Relaxed structures: P42/mnm IrO2(110) on P213 FeSi(100)

2 cells of IrO2(110) on 2 of FeSi(100), with [001] along [011]; the film is strained by −1.5% and −1.6% in the plane and +0.8% along its normal. The learned potential PET-MAD placed the film on the substrate, for up to three pairs of terminations. DFT then relaxed up to 6 Å on each side of the interface, with the rest of the substrate held and the rest of the film rigid, and the same atoms of each slab alone.

The interface (44 Fe, 16 Ir, 32 O and 44 Si atoms), relaxed in r2SCAN+rVV10:
136
Lattice="4.3987 4.3987 0 -4.3987 4.3987 0 0 0 50.4" pbc="T T F"
Si -0.514 1.784 7.135
Si -0.514 6.183 7.135
Fe 1.69 2.608 7.17
Fe 1.69 7.007 7.17
Si -2.601 4.802 7.802
Si 1.798 4.802 7.802
Fe -0.46 3.939 8.012
Fe 3.939 3.939 8.012
Fe 0.48 1.694 9.243
Fe 0.48 6.093 9.243
Si -1.795 2.604 9.28
Si 2.604 2.604 9.28
Si 0.401 3.992 10.106
Si 0.401 8.391 10.106
Fe -1.707 4.891 10.198
Fe 2.691 4.891 10.198
Fe 1.706 2.692 11.396
Fe 1.706 7.09 11.396
Si -0.408 1.797 11.494
Si -0.408 6.195 11.494
Si -2.601 4.8 12.289
Si 1.798 4.8 12.289
Fe -0.497 3.902 12.384
Fe 3.902 3.902 12.384
Fe 0.497 1.703 13.591
Fe 0.497 6.101 13.591
Si -1.798 2.601 13.686
Si 2.601 2.601 13.686
Si -3.997 3.997 14.488
Si 0.401 3.997 14.488
Fe -1.703 4.895 14.584
Fe 2.696 4.895 14.584
Fe -2.696 2.696 15.79
Fe 1.703 2.696 15.79
Si -0.401 1.798 15.885
Si -0.401 6.197 15.885
Si -2.601 4.8 16.688
Si 1.798 4.8 16.688
Fe -0.497 3.902 16.783
Fe 3.902 3.902 16.783
Fe 0.497 1.703 17.989
Fe 0.497 6.101 17.989
Si -1.798 2.601 18.084
Si 2.601 2.601 18.084
Si -3.997 3.997 18.887
Si 0.401 3.997 18.887
Fe -1.703 4.895 18.982
Fe 2.696 4.895 18.982
Fe -2.696 2.696 20.189
Fe 1.703 2.696 20.189
Si -0.401 1.798 20.284
Si -0.401 6.197 20.284
Si -2.601 4.8 21.087
Si 1.798 4.8 21.087
Fe -0.497 3.902 21.182
Fe 3.902 3.902 21.182
Fe 0.497 1.703 22.388
Fe 0.497 6.101 22.388
Si -1.798 2.601 22.483
Si 2.601 2.601 22.483
Si -3.997 3.997 23.286
Si 0.401 3.997 23.286
Fe -1.703 4.895 23.381
Fe 2.696 4.895 23.381
Fe -2.696 2.696 24.587
Fe 1.703 2.696 24.587
Si -0.401 1.798 24.682
Si -0.401 6.197 24.682
Si -2.599 4.798 25.492
Si 1.794 4.801 25.487
Fe -0.5 3.904 25.574
Fe -0.49 8.302 25.571
Fe 0.502 1.703 26.768
Fe 0.499 6.102 26.782
Si -1.802 2.621 26.884
Si -1.778 7.001 26.865
Si -3.982 3.985 27.694
Si 0.389 3.986 27.676
Fe 2.709 4.912 27.739
Fe -1.698 4.917 27.802
Fe 1.757 2.691 28.914
Si -0.303 1.725 29.043
Fe 1.704 7.084 28.974
Si -0.394 6.157 29.249
Si 1.7 4.894 29.743
Fe -0.43 3.868 29.939
Si -2.619 4.827 29.967
Fe -0.43 8.278 29.972
O 2.577 4.814 31.219
O 0.21 2.818 31.324
Ir -1.924 4.933 32.303
O 0.035 5.228 32.313
Ir 0.237 7.188 32.291
O -2.23 2.997 32.375
Ir -0.852 1.675 32.544
O -1.689 6.878 32.453
Ir 1.367 3.835 32.556
O -3.878 4.727 32.554
O 0.196 2.814 33.763
O 2.47 4.946 33.756
O -1.923 4.95 34.43
O 0.305 7.105 34.441
O 0.012 0.809 35.683
O -1.682 2.499 35.704
Ir 0.261 2.756 35.703
O 2.21 3.006 35.68
Ir -3.035 3.854 35.664
O 0.52 4.7 35.702
Ir 2.465 4.953 35.695
Ir -0.833 6.053 35.666
O -1.932 4.952 36.916
O 0.267 7.152 36.916
O 0.263 2.759 37.646
O 2.462 4.958 37.646
Ir -0.833 1.656 38.881
O -2.186 3.009 38.916
Ir 1.366 3.855 38.881
O -3.879 4.701 38.857
Ir -1.935 4.958 38.883
O 0.013 5.208 38.916
O -1.68 6.9 38.857
Ir 0.264 7.157 38.883
O 0.306 2.718 40.094
O 2.505 4.917 40.094
O -1.976 5.002 40.834
O 0.224 7.201 40.834
Ir 0.218 2.81 42.014
Ir 2.417 5.009 42.014
O -1.721 2.547 42.112
Ir -3.08 3.907 42.103
O 0.478 4.747 42.112
Ir -0.88 6.107 42.103
O -0.042 0.869 42.157
O 2.157 3.068 42.157
O -1.965 4.992 43.269
O 0.234 7.191 43.269

The strained slab of P42/mnm IrO2(110) alone (16 Ir and 32 O atoms), relaxed in r2SCAN+rVV10:
48
Lattice="4.3987 4.3987 0 -4.3987 4.3987 0 0 0 25.6" pbc="T T F"
O 0.304 2.748 6.799
O 2.504 4.947 6.798
Ir -0.792 1.644 7.982
O -2.148 3.001 7.98
Ir 1.408 3.844 7.982
O -3.834 4.687 7.964
O 0.051 5.2 7.98
O -1.635 6.886 7.964
Ir -1.891 4.943 8.067
Ir 0.308 7.143 8.067
O 0.305 2.747 9.234
O 2.505 4.946 9.235
O -1.919 4.97 9.981
O 0.281 7.17 9.981
O 0.041 0.812 11.2
O -1.646 2.499 11.185
Ir 0.298 2.754 11.189
O 2.24 3.011 11.2
Ir -3.002 3.854 11.205
O 0.553 4.698 11.185
Ir 2.497 4.954 11.189
Ir -0.803 6.054 11.205
O -1.901 4.952 12.436
O 0.298 7.152 12.436
O 0.294 2.759 13.166
O 2.493 4.959 13.166
Ir -0.802 1.656 14.401
O -2.155 3.009 14.436
Ir 1.397 3.856 14.401
O -3.848 4.701 14.378
Ir -1.905 4.958 14.403
O 0.044 5.208 14.436
O -1.649 6.9 14.378
Ir 0.295 7.157 14.403
O 0.337 2.718 15.614
O 2.536 4.917 15.614
O -1.944 5.002 16.354
O 0.255 7.202 16.354
Ir 0.249 2.81 17.534
Ir 2.448 5.009 17.534
O -1.69 2.547 17.632
Ir -3.049 3.907 17.623
O 0.509 4.747 17.632
Ir -0.849 6.107 17.623
O -0.011 0.869 17.677
O 2.188 3.068 17.677
O -1.934 4.992 18.789
O 0.265 7.191 18.789
